Relaxed surfaces of WO3 (P2/c)

Miller indices refer to the conventional cell with roughly a = 7.3 Å, b = 5.4 Å, c = 5.5 Å, beta = 90.7°. A slab's termination, or an adsorbate's site, needn't be the most stable one. Unless it was free, the lattice is the bulk crystal's, which may come from another functional.

A (100) slab (24 O and 8 W atoms), relaxed in r2SCAN with the first 16 atoms held:
32
Lattice="5.37 0 0 0 5.4892 0 0 0 27.7937" pbc="T T F"
O 1.683 1.274 11.031
O 3.687 4.018 11.031
O 5.278 2.63 12.621
O 0.092 5.374 12.621
W 1.326 1.6 12.862
W 4.044 4.344 12.862
O 2.803 0.087 13.102
O 2.567 2.832 13.102
O 1.015 1.225 14.692
O 4.355 3.969 14.692
O 2.803 2.362 16.281
O 2.567 5.107 16.281
W 1.326 0.85 16.522
W 4.044 3.594 16.522
O 0.092 2.564 16.762
O 5.278 5.309 16.762
O 1.118 1.185 7.247
O 4.252 3.929 7.247
W 1.319 1.052 8.939
W 4.051 3.797 8.939
O 2.671 2.552 8.976
O 2.699 5.297 8.976
O 0.007 2.543 9.307
O 5.363 5.288 9.307
O 1.585 1.114 18.535
O 3.785 3.859 18.535
W 1.375 1.113 20.277
W 3.995 3.857 20.277
O 0.002 2.504 20.483
O 5.368 5.249 20.483
O 2.688 2.495 20.709
O 2.682 5.24 20.709

A (011) slab (36 O and 12 W atoms), relaxed in r2SCAN:
48
Lattice="7.3223 0 0 0.0738 7.6787 0 0 0 26.394" pbc="T T F"
O 5.486 3.785 7.058
O 5.426 7.644 7.057
W 5.393 0.016 8.739
W 5.446 3.853 8.74
O 5.413 1.814 9.041
O 3.516 3.684 8.957
O 5.458 5.654 9.023
O 0.073 7.526 8.955
O 7.354 3.68 9.054
O 3.557 7.512 9.05
O 1.764 1.691 9.356
O 1.79 5.53 9.377
W 1.793 3.461 9.612
W 1.795 7.304 9.611
O 5.378 3.748 11.088
O 5.533 7.566 11.086
O 1.849 3.561 11.333
O 1.741 7.425 11.332
W 5.388 0.008 12.817
W 5.449 3.85 12.82
O 5.219 1.774 13.02
O 5.651 5.611 13.042
O 7.266 3.434 13.134
O 3.641 7.275 13.132
O 3.607 3.824 13.262
O 7.304 7.665 13.26
O 1.956 1.646 13.374
O 1.598 5.487 13.352
W 1.786 3.412 13.577
W 1.8 7.249 13.574
O 5.507 3.673 15.062
O 5.399 7.537 15.061
O 1.716 3.532 15.308
O 1.87 7.351 15.306
W 5.453 3.795 16.783
W 5.455 7.637 16.782
O 5.41 1.729 17.038
O 5.459 5.569 17.017
O 3.692 3.587 17.344
O 7.217 7.418 17.34
O 1.761 1.606 17.353
O 7.175 3.573 17.439
O 1.79 5.445 17.371
O 3.732 7.415 17.437
W 1.782 3.404 17.655
W 1.803 7.245 17.654
O 1.822 3.455 19.337
O 1.762 7.314 19.336
